Relaxed structures from a DFT study of interstitial F in amorphous In-Zn oxide (In:Zn = 1:3)

They can include metastable forms and reference structures, such as a clean host or a free molecule. Learned potentials proposed many of the starting structures, and made any amorphous part.

A periodic cell (FIn18O81Zn54, charge -1), relaxed in r2SCAN:
154
Lattice="12.4215 0 0 0 12.4215 0 0 0 12.4215" pbc="T T T"
In 9.296 1.088 0.048
Zn 7.327 4.139 0.102
O 3.191 7.306 0.188
Zn 1.242 7.675 0.193
O 10.338 6.674 0.255
Zn 4.762 11.157 0.275
O 0.853 9.759 0.469
O 10.286 11.719 0.528
O 5.938 0.347 0.649
O 1.591 4.616 0.647
In 3.651 5.177 0.631
Zn 1.032 2.641 0.694
Zn 10.448 4.641 0.683
O 0.212 0.769 0.772
O 5.418 9.271 0.792
In 4.545 1.846 1.001
O 7.486 6.914 1.345
In 1.897 12.147 1.452
O 2.605 1.766 1.649
O 11.709 3.424 1.632
O 8.672 4.277 1.57
O 8.128 10.63 1.58
O 5.016 3.689 1.81
Zn 10.959 7.57 1.834
O 0.475 7.133 1.86
O 8.617 1.223 2.002
Zn 6.144 5.627 1.979
In 4.054 8.283 2.027
In 7.185 8.871 2.022
O 3.751 11.325 2.092
Zn 7.209 12.299 2.136
Zn 11.595 1.498 2.265
Zn 10.014 11.027 2.342
Zn 0.567 9.318 2.449
In 0.382 5.105 2.532
O 4.341 6.249 2.451
O 10.996 9.342 2.663
Zn 8.763 6.035 2.756
Zn 8.477 2.924 2.958
O 10.649 6.078 3.083
O 2.382 8.658 3.164
O 1.123 11.162 3.19
O 10.799 0.092 3.366
Zn 2.193 2.428 3.505
O 2.233 4.394 3.455
O 8.492 8.115 3.505
Zn 5.068 2.985 3.564
O 5.72 8.643 3.59
Zn 4.423 12.314 3.626
O 7.098 5.63 3.809
O 0.433 1.765 3.877
O 6.378 12.022 3.879
O 6.89 2.502 4.077
Zn 3.765 5.52 4.135
Zn 2.642 10.356 4.113
O 3.831 1.616 4.207
Zn 0.096 12.306 4.37
Zn 9.394 0.656 4.468
F 9.127 10.786 4.495
O 9.624 2.681 4.627
O 12.302 4.669 4.632
In 10.095 8.738 4.598
Zn 5.973 10.256 4.73
Zn 11.588 2.888 4.822
Zn 1.628 7.771 4.769
In 7.111 7.444 4.961
O 12.129 8.066 5.001
O 4.767 4.195 5.116
Zn 6.742 4.241 5.056
Zn 11.166 6.173 5.08
O 4.176 10.986 5.106
Zn 6.632 0.962 5.295
Zn 1.641 4.551 5.405
O 2.64 6.366 5.619
O 9.305 6.83 5.733
O 1.989 9.406 5.901
Zn 3.952 2.606 6.018
O 8.4 0.493 6.138
O 7.188 9.449 6.062
O 0.015 11.772 6.172
In 12.393 9.704 6.441
O 2.192 3.101 6.456
O 5.728 6.854 6.54
O 10.295 9.482 6.562
O 5.377 1.496 6.782
O 11.281 2.465 6.788
In 9.195 2.783 6.769
O 7.366 3.849 6.813
Zn 3.43 10.373 6.759
In 8.787 10.877 6.854
Zn 3.788 7.332 6.965
O 11.831 5.967 7.065
Zn 11.639 0.627 7.366
Zn 6.621 5.479 7.669
In 9.772 6.548 7.747
Zn 11.677 4.095 7.827
Zn 1.153 5.988 7.807
O 4.529 9.082 7.782
In 6.522 8.493 7.916
Zn 1.686 2.556 8.223
Zn 4.368 0.594 8.304
In 6.531 2.463 8.306
O 9.813 4.447 8.27
O 3.191 11.507 8.348
O 10.222 11.9 8.265
O 7.757 6.888 8.436
O 2.496 7.096 8.478
O 0.374 9.844 8.493
O 0.567 1.041 8.712
O 8.56 2.138 8.727
O 7.85 10.03 8.707
O 0.888 4.302 8.832
Zn 1.315 11.682 8.778
O 3.401 2.111 9.071
O 5.825 4.305 9.109
O 6.057 0.665 9.364
O 10.464 7.565 9.385
Zn 1.034 8.316 9.424
Zn 4.053 10.059 9.45
Zn 11.25 10.662 9.4
Zn 9.308 0.543 9.576
Zn 6.874 11.323 9.813
Zn 9.088 8.818 9.867
Zn 4.223 3.651 10.054
O 5.45 7.436 10.073
In 9.431 3.626 10.22
O 2.616 9.13 10.368
Zn 6.415 5.764 10.466
In 3.412 7.111 10.462
O 0.341 11.576 10.613
Zn 12.372 1.137 10.74
O 10.479 1.685 10.792
O 3.144 5.044 10.82
O 0.708 6.927 10.829
O 5.383 10.52 10.75
Zn 2.95 1.328 10.861
In 0.984 4.595 10.937
Zn 11.124 6.601 10.886
O 10.381 9.93 10.906
O 8.234 5.263 11.026
O 8.182 12.178 11.04
O 1.343 2.458 11.165
O 11.188 4.575 11.159
Zn 6.448 1.228 11.257
O 4.67 2.272 11.425
Zn 6.024 8.752 11.41
Zn 1.908 10.57 11.4
O 7.967 8.723 11.505
O 7.921 2.533 11.601
O 3.016 12.082 11.918
Zn 8.492 6.912 12.105
Zn 8.833 10.521 12.079
Zn 11.721 10.76 12.176
O 5.699 5.243 12.285

A periodic cell (FIn18O81Zn54, charge -1), relaxed in HSE06:
154
Lattice="12.4215 0 0 0 12.4215 0 0 0 12.4215" pbc="T T T"
In 9.29 1.067 0.021
Zn 7.354 4.129 0.104
O 3.189 7.29 0.191
Zn 1.237 7.646 0.197
O 10.345 6.679 0.256
Zn 4.757 11.16 0.288
O 0.819 9.717 0.446
O 10.28 11.711 0.518
O 1.608 4.608 0.642
In 3.656 5.17 0.634
O 5.923 0.359 0.652
Zn 1.027 2.637 0.693
Zn 10.451 4.652 0.696
O 0.22 0.764 0.793
O 5.405 9.269 0.806
In 4.54 1.853 0.993
O 7.489 6.932 1.352
In 1.911 12.175 1.46
O 2.612 1.775 1.647
O 11.721 3.438 1.642
O 8.672 4.282 1.584
O 8.118 10.622 1.574
O 4.99 3.672 1.814
Zn 10.98 7.556 1.849
O 0.484 7.097 1.869
O 8.618 1.23 1.958
Zn 6.149 5.642 1.979
In 4.052 8.265 2.018
In 7.183 8.874 2.027
O 3.745 11.356 2.102
Zn 7.213 12.303 2.126
Zn 11.606 1.498 2.275
Zn 10.015 11.026 2.337
O 4.342 6.247 2.441
Zn 0.568 9.343 2.429
In 0.391 5.093 2.539
O 11 9.339 2.67
Zn 8.759 6.041 2.766
Zn 8.488 2.902 2.956
O 10.641 6.08 3.094
O 2.388 8.662 3.143
O 1.132 11.172 3.174
O 10.79 0.098 3.368
Zn 2.195 2.43 3.505
O 2.229 4.396 3.457
O 8.488 8.127 3.517
Zn 5.076 2.986 3.569
O 5.726 8.64 3.581
Zn 4.429 12.323 3.644
O 7.096 5.643 3.817
O 0.431 1.771 3.888
O 6.382 12.035 3.876
O 6.897 2.51 4.08
Zn 3.765 5.522 4.128
Zn 2.651 10.355 4.094
O 3.83 1.626 4.211
Zn 0.097 12.305 4.354
Zn 9.417 0.644 4.511
F 9.123 10.785 4.48
O 9.625 2.667 4.648
O 12.304 4.677 4.632
In 10.094 8.737 4.597
Zn 5.98 10.262 4.711
Zn 11.593 2.898 4.839
Zn 1.629 7.794 4.766
In 7.106 7.453 4.948
O 12.126 8.079 5.012
O 4.772 4.204 5.108
Zn 6.741 4.245 5.057
Zn 11.177 6.185 5.088
O 4.182 10.977 5.101
Zn 6.642 0.97 5.299
Zn 1.646 4.572 5.4
O 2.65 6.384 5.6
O 9.322 6.841 5.745
O 1.978 9.432 5.885
Zn 3.95 2.625 6.012
O 7.191 9.449 6.046
O 8.391 0.464 6.151
O 12.42 11.774 6.156
In 12.389 9.718 6.429
O 2.198 3.136 6.472
O 5.745 6.854 6.53
O 10.297 9.508 6.538
O 5.38 1.517 6.789
O 11.269 2.473 6.803
In 9.2 2.816 6.778
O 7.376 3.863 6.815
Zn 3.439 10.361 6.752
In 8.787 10.873 6.855
Zn 3.797 7.311 6.969
O 11.842 5.962 7.085
Zn 11.634 0.625 7.361
Zn 6.634 5.491 7.688
In 9.775 6.547 7.748
Zn 11.67 4.102 7.843
O 4.542 9.067 7.779
Zn 1.152 5.966 7.861
In 6.534 8.505 7.876
Zn 1.689 2.552 8.225
Zn 4.375 0.6 8.307
In 6.538 2.471 8.297
O 9.806 4.457 8.284
O 3.207 11.498 8.343
O 10.215 11.903 8.263
O 7.76 6.92 8.421
O 2.503 7.086 8.487
O 0.373 9.838 8.475
O 0.572 1.026 8.698
O 8.557 2.158 8.713
O 7.835 10.039 8.683
Zn 1.326 11.671 8.767
O 0.877 4.285 8.861
O 3.392 2.097 9.079
O 5.825 4.294 9.108
O 6.069 0.681 9.356
O 10.446 7.548 9.387
Zn 1.054 8.324 9.421
Zn 4.054 10.041 9.446
Zn 11.252 10.662 9.383
Zn 9.296 0.558 9.561
Zn 6.864 11.323 9.81
Zn 9.069 8.807 9.861
Zn 4.216 3.639 10.048
O 5.428 7.411 10.112
In 9.428 3.632 10.227
O 2.62 9.122 10.377
Zn 6.388 5.742 10.498
In 3.402 7.099 10.473
O 0.342 11.569 10.603
Zn 12.364 1.134 10.707
O 5.381 10.514 10.747
O 10.47 1.685 10.785
O 3.147 5.038 10.824
O 0.712 6.909 10.821
Zn 2.938 1.324 10.875
Zn 11.129 6.589 10.885
O 10.364 9.935 10.877
In 0.987 4.584 10.954
O 8.229 5.263 11.027
O 8.178 12.178 11.027
O 1.327 2.449 11.168
O 11.184 4.563 11.165
Zn 6.443 1.234 11.254
O 4.659 2.265 11.426
Zn 6.017 8.752 11.416
Zn 1.892 10.555 11.418
O 7.959 8.719 11.5
O 7.931 2.529 11.585
O 3.001 12.068 11.93
Zn 8.498 6.914 12.117
Zn 8.827 10.515 12.07
Zn 11.705 10.746 12.149
O 5.706 5.222 12.32
